Relaxed point defects in RbTa2Hf4N9 (Cmcm)

Each is one defect in a periodic cell, named by the atoms that it adds and removes. Nearby atoms may have rearranged, and its site needn't be the most stable one. Unless it was free, the lattice is the bulk crystal's, which may come from another functional.

One interstitial He atom (HeHf24N54Rb6Ta12), relaxed in r2SCAN with the lattice free:
97
Lattice="4.8119 8.3322 -0.0042 -4.8117 8.3321 -0.0026 -0.0032 -0.008 19.4285" pbc="T T T"
N -1.577 2.775 0.002
N 1.589 2.775 0.002
N 0.006 5.552 0.001
N -4.806 8.33 0
N -1.577 8.33 0
N 1.589 8.33 0
N 0.006 11.107 -0.002
N -1.577 13.884 -0.002
N 1.589 13.884 -0.003
Hf -1.598 4.625 1.417
Hf 1.611 4.625 1.418
Hf -3.201 7.403 1.416
Hf 3.214 7.403 1.416
Hf -1.598 10.18 1.416
Hf 1.611 10.18 1.415
Ta 0.007 1.86 1.483
Ta 0.006 7.415 1.481
Ta 0.006 12.97 1.478
N 0.006 3.64 2.307
N -1.523 6.514 2.3
N 1.536 6.514 2.301
N 0.006 9.195 2.305
N -3.276 9.292 2.301
N 3.289 9.292 2.3
N -1.523 12.069 2.299
N 1.536 12.069 2.298
N 0.007 14.749 2.302
Rb 0.001 0.025 4.864
He -3.172 5.576 4.863
Rb 0.012 5.572 4.862
Rb 0.001 11.12 4.859
N 0.002 3.639 7.416
N -1.527 6.514 7.42
N 1.532 6.514 7.419
N 0.002 9.194 7.414
N -3.28 9.291 7.419
N 3.285 9.291 7.418
N -1.527 12.068 7.417
N 1.532 12.069 7.417
N 0.002 14.748 7.412
Ta 0.002 1.861 8.241
Ta 0.002 7.415 8.239
Ta 0.002 12.97 8.238
Hf -1.602 4.625 8.306
Hf 1.607 4.625 8.304
Hf -3.205 7.403 8.305
Hf 3.21 7.403 8.303
Hf -1.602 10.18 8.302
Hf 1.607 10.18 8.302
N -1.581 2.776 9.722
N 1.585 2.776 9.721
N 0.002 5.554 9.721
N -4.809 8.331 9.72
N -1.581 8.331 9.72
N 1.585 8.331 9.719
N 0.002 11.108 9.719
N -1.581 13.886 9.718
N 1.585 13.886 9.717
Hf -1.601 6.482 11.137
Hf 1.608 6.482 11.136
Hf -3.204 9.26 11.136
Hf 3.211 9.26 11.135
Hf -1.601 12.037 11.134
Hf 1.608 12.037 11.134
Ta 0.003 3.693 11.202
Ta 0.003 9.247 11.2
Ta 0.003 14.802 11.198
N 0.003 1.913 12.027
N -1.526 4.594 12.022
N 1.532 4.594 12.021
N -3.28 7.371 12.021
N 3.285 7.371 12.02
N 0.003 7.468 12.025
N -1.526 10.148 12.019
N 1.532 10.148 12.019
N 0.003 13.023 12.023
Rb 0.003 5.531 14.575
Rb 0.003 11.085 14.573
Rb 0.003 16.641 14.571
N 0.002 1.902 17.126
N -1.527 4.583 17.13
N 1.532 4.583 17.129
N -3.28 7.36 17.129
N 3.285 7.36 17.128
N 0.003 7.457 17.124
N -1.527 10.137 17.127
N 1.532 10.137 17.127
N 0.003 13.011 17.122
Ta 0.003 3.682 17.949
Ta 0.003 9.237 17.947
Ta 0.003 14.792 17.945
Hf -1.601 6.472 18.013
Hf 1.607 6.472 18.013
Hf -3.205 9.249 18.012
Hf 3.21 9.249 18.012
Hf -1.601 12.027 18.011
Hf 1.607 12.027 18.01
